Relaxed structures: P4/mmm FePt(101) on Fm-3m Rb2S(111)

2 cells of FePt(101) on 1 of Rb2S(111), with [11-1] along [10-1]; the film is strained by +2.6% and +0.0% in the plane and −1.5% along its normal. The learned potential PET-MAD placed the film on the substrate, for up to three pairs of terminations. DFT then relaxed up to 6 Å on each side of the interface, with the rest of the substrate held and the rest of the film rigid, and the same atoms of each slab alone.

The interface (12 Fe, 12 Pt, 10 Rb and 5 S atoms), relaxed in r2SCAN+rVV10:
39
Lattice="5.4566 0 0 -2.7283 4.7256 0 0 0 48" pbc="T T F"
Rb 2.728 1.582 6.828
S 0.002 3.163 7.993
Rb 0.002 0.004 9.151
Rb 0 3.15 11.374
S 0 0 12.488
Rb 2.728 1.575 13.601
Rb 0 0 15.829
S 2.728 1.575 16.943
Rb 0 3.15 18.057
Rb 2.728 1.575 20.285
S 0 3.15 21.398
Rb 2.725 4.723 22.399
Rb -0.002 3.151 24.861
S -2.727 4.725 25.598
Rb 2.763 1.555 25.748
Fe 5.361 0.069 28.026
Fe 1.171 2.506 28.453
Pt 2.613 0.094 28.613
Pt 3.984 2.46 28.61
Pt 0.667 1.197 30.525
Pt 2.05 3.601 30.519
Fe 3.365 1.24 30.774
Fe -0.711 3.591 30.784
Pt -0.657 1.984 32.824
Fe 2.026 2.01 32.755
Fe -2.052 4.367 32.781
Pt 0.708 4.351 32.822
Pt 2.032 0.434 34.975
Fe 4.76 0.434 34.975
Fe 0.668 2.797 34.975
Pt 3.396 2.797 34.975
Pt 0.596 1.263 37.14
Fe 3.324 1.263 37.14
Fe -0.768 3.626 37.14
Pt 1.96 3.626 37.14
Pt -0.84 2.092 39.304
Fe 1.888 2.092 39.304
Fe -2.204 4.455 39.304
Pt 0.524 4.455 39.304

The strained slab of P4/mmm FePt(101) alone (12 Fe and 12 Pt atoms), relaxed in r2SCAN+rVV10:
24
Lattice="5.4566 0 0 -2.7283 4.7256 0 0 0 24" pbc="T T F"
Fe 5.211 0.217 6.511
Fe 1.143 2.622 6.511
Pt 2.503 0.233 6.661
Pt 3.906 2.573 6.659
Pt 0.758 1.24 8.687
Pt 2.121 3.604 8.678
Fe 3.469 1.249 8.823
Fe -0.622 3.614 8.823
Pt -0.596 2.022 10.924
Fe 2.115 2.031 10.895
Fe -1.976 4.396 10.895
Pt 0.77 4.384 10.925
Pt 2.1 0.466 13.082
Fe 4.828 0.466 13.082
Fe 0.735 2.829 13.082
Pt 3.464 2.829 13.082
Pt 0.664 1.295 15.247
Fe 3.392 1.295 15.247
Fe -0.701 3.658 15.247
Pt 2.028 3.658 15.247
Pt -0.773 2.124 17.412
Fe 1.956 2.124 17.412
Fe -2.137 4.487 17.412
Pt 0.592 4.487 17.412
